Relaxed structures from a DFT study of these cases:
- a Si dangling bond (backed by two Si and one Ge) with added H near the interface of SiO2 on Si0.75Ge0.25(110) strained to Si
- a Si dangling bond (backed by two Si and one Ge) near the interface of SiO2 on Si0.75Ge0.25(110) strained to Si

They can include metastable forms and reference structures, such as a clean host or a free molecule. Learned potentials proposed many of the starting structures, and made any amorphous part.

A periodic cell (Ge24H6O73Si128), relaxed in r2SCAN:
231
Lattice="10.8886 0 0 0 11.5491 0 -0.1192 0.8476 31.2664" pbc="T T T"
Si 7.774 6.045 0.107
Si 1.469 0.313 0.61
Si 7.922 2.178 0.599
Si 1.516 4.068 0.556
Si 6.593 4.12 0.73
Si 2.831 6.025 0.694
Si 1.465 7.906 0.655
Si 6.66 8.031 0.651
Si 2.724 9.887 0.684
Si 6.645 0.203 0.839
Si 2.898 2.174 0.769
Si 8.078 9.909 0.772
O 9.179 6.043 0.955
Si 9.491 2.197 2.441
Si 10.872 0.282 2.487
Si 0.106 4.043 2.515
Si 9.712 5.995 2.523
Ge 0.096 7.979 2.626
Si 9.535 9.889 2.609
Si 4.041 6.046 2.7
Ge 5.443 7.974 2.698
Si 4.022 9.888 2.656
Si 5.366 0.241 2.769
Si 4.065 2.174 2.775
Ge 5.419 4.122 2.773
Si 8.234 6.031 4.441
Si 1.258 0.252 4.516
Si 8.173 2.184 4.454
Si 1.353 4.125 4.531
Si 6.802 0.279 4.607
Si 6.875 4.124 4.625
Si 2.705 6.04 4.607
Si 6.842 7.929 4.612
Si 1.366 7.956 4.645
Ge 2.704 9.905 4.623
Ge 8.196 9.889 4.592
Ge 2.66 2.163 4.654
Si 9.522 6.078 6.432
Si -0.012 0.231 6.49
Ge 9.49 2.157 6.465
Ge 0.003 4.138 6.498
Si 5.498 4.133 6.534
Si 4.112 6.032 6.503
Si 5.464 7.959 6.533
Si 5.499 0.247 6.564
Ge 4.115 2.188 6.596
Si -0.001 7.972 6.55
Si 4.121 9.895 6.556
Si 9.531 9.879 6.567
Ge 8.152 6.054 8.4
Ge 1.367 0.258 8.458
Si 6.826 0.258 8.492
Si 2.725 2.212 8.526
Si 8.156 2.183 8.461
Si 1.357 4.099 8.482
Si 6.802 4.094 8.475
Ge 2.74 6.043 8.468
Si 1.36 7.988 8.477
Si 6.774 7.997 8.498
Si 2.763 9.866 8.489
Si 8.174 9.887 8.492
Si 9.513 2.183 10.392
Si 0.011 4.082 10.41
Ge 5.441 4.119 10.445
Si 4.099 6.079 10.425
Ge 9.564 6.057 10.386
Si 0.041 8.012 10.432
Si 9.537 9.893 10.411
Si -0.011 11.813 10.429
Ge 5.429 11.81 10.441
Si 4.034 2.197 10.461
Si 5.453 7.981 10.461
Si 4.058 9.858 10.46
Si 8.155 2.189 12.322
Si 2.7 2.185 12.392
Si 1.339 4.1 12.353
Si 6.801 4.091 12.405
Ge 2.7 6.062 12.351
Ge 8.155 6.051 12.375
Si 1.329 8.016 12.408
Si 6.763 7.99 12.426
Si 2.729 9.897 12.412
Ge 8.182 9.896 12.383
Si 1.364 11.803 12.353
Si 6.795 11.832 12.401
Si 4.073 2.172 14.304
Ge 9.536 2.217 14.261
Si 5.443 4.073 14.327
Si 0.027 4.152 14.299
Ge 4.118 6.067 14.332
Si 9.546 6.064 14.303
Ge 0.034 11.781 14.344
Si 5.437 11.826 14.324
Si -0.01 7.981 14.355
Si 5.445 8.034 14.393
Si 4.049 9.92 14.388
Si 9.502 9.866 14.376
Si 1.473 4.103 16.159
Ge 8.094 6.057 16.194
Si 2.793 2.169 16.264
Ge 8.213 2.198 16.284
Si 6.752 4.096 16.268
Si 2.746 6.039 16.267
Si 8.093 9.912 16.264
Si 6.768 11.83 16.262
Si 1.366 11.85 16.336
Ge 1.322 7.976 16.366
Si 6.707 8.021 16.394
Si 2.728 9.924 16.379
Si 0.201 4.204 18.073
Si 9.532 5.951 18.052
Si 4.126 2.182 18.218
Si 9.675 2.34 18.197
Si 5.453 4.113 18.24
Si 4.046 5.996 18.211
Si 9.418 9.979 18.178
Si 5.465 11.798 18.222
Si 10.676 7.985 18.253
Si -0.028 11.822 18.261
Si 5.309 7.946 18.384
Si 4.017 9.973 18.388
H 3.199 2.172 19.391
O 8.657 2.774 19.425
O 8.607 5.524 19.355
O 1.052 4.35 19.496
O 6.445 11.738 19.549
O 6.399 4.111 19.599
O 3.103 6.008 19.561
O 8.536 10.112 19.573
O 0.867 11.594 19.625
O 6.111 7.674 19.824
O 3.133 10.273 19.762
Si 7.975 4.153 19.951
Si 1.915 5.358 20.433
Si 0.277 7.939 20.537
Si 7.435 10.866 20.481
Si 1.78 10.658 20.582
O 1.01 6.563 21.017
O 1.076 9.269 21.012
H 9.841 7.969 21.189
O 6.66 9.722 21.326
Si 6.104 8.201 21.351
O 8.261 4.197 21.515
O 8.093 11.898 21.534
O 2.515 4.54 21.677
O 1.976 11.485 21.946
O 4.608 8.25 21.991
O 6.952 7.231 22.358
O 3.118 2.126 22.573
O 4.966 4.017 22.588
Si 3.372 3.715 22.739
Si 7.708 0.859 23.021
O 6.62 2.046 23.003
Si 8.726 4.643 22.976
Si 2.095 1.013 23.142
O 9.166 6.207 23.089
O 9.978 3.758 23.451
O 0.72 1.73 23.613
Si 6.093 3.44 23.616
Si 8.058 7.297 23.564
Si 4.398 8.368 23.595
O 8.37 8.891 23.728
O 9.044 1.309 23.783
O 7.014 11.207 23.817
O 7.378 4.396 23.86
O 3.139 9.296 23.951
Si 10.226 2.327 24.172
O 4.074 6.888 24.195
O 2.935 4.066 24.269
O 5.756 8.982 24.251
Si 7.172 9.75 24.447
O 2.683 11.81 24.455
H 0.31 9.283 24.802
O 0.742 10.14 24.806
Si 2.344 10.301 24.944
O 5.341 3.287 25.053
O 7.773 6.875 25.128
Si 3.893 3.818 25.562
Si 3.571 6.716 25.731
O 10.149 2.576 25.78
O 1.964 6.957 25.85
O 7.498 9.946 26.018
O 10.245 7.171 26.169
O 3.99 5.261 26.303
O 9.045 4.902 26.373
Si 8.767 6.496 26.36
O 3.263 2.703 26.527
O 4.326 7.883 26.543
O 2.822 10.058 26.477
H 6.554 12.267 26.551
Si 0.776 7.039 26.944
Si 9.462 3.451 26.957
Si 6.689 10.903 27.061
Si 3.988 9.282 27.281
O 5.245 10.264 27.32
O 8.127 2.782 27.599
O 8.128 7.043 27.748
O 1.359 1.324 27.771
Si 2.643 2.281 27.944
O 0.869 5.769 27.916
O 0.983 8.322 27.889
O 10.468 3.59 28.222
O 7.458 10.908 28.484
O 9.859 12.042 28.517
O 2.172 3.627 28.725
O 9.662 9.437 28.735
O 3.718 1.447 28.829
Si 0.788 4.46 28.839
O 3.67 8.84 28.81
O 7.272 4.929 28.85
Si 0.529 12.142 28.944
O 5.917 2.766 29.041
Si 7.42 3.334 28.95
Si 7.291 6.531 29.048
O 5.772 7.144 28.997
Si 0.346 9.2 29.066
O 1.099 10.633 29.117
Si 8.929 10.841 29.093
Si 4.635 7.99 29.797
Si 4.792 2.004 29.902
O 8.296 2.937 30.27
O 0.652 1.346 30.376
O 0.541 4.849 30.391
O 0.471 8.533 30.53
O 3.73 6.956 30.652
O 8.901 10.963 30.701
O 5.528 0.863 30.778
O 5.371 9.063 30.763
H 3.524 10.782 30.794
O 3.985 2.983 30.902
H 5.425 4.867 30.957
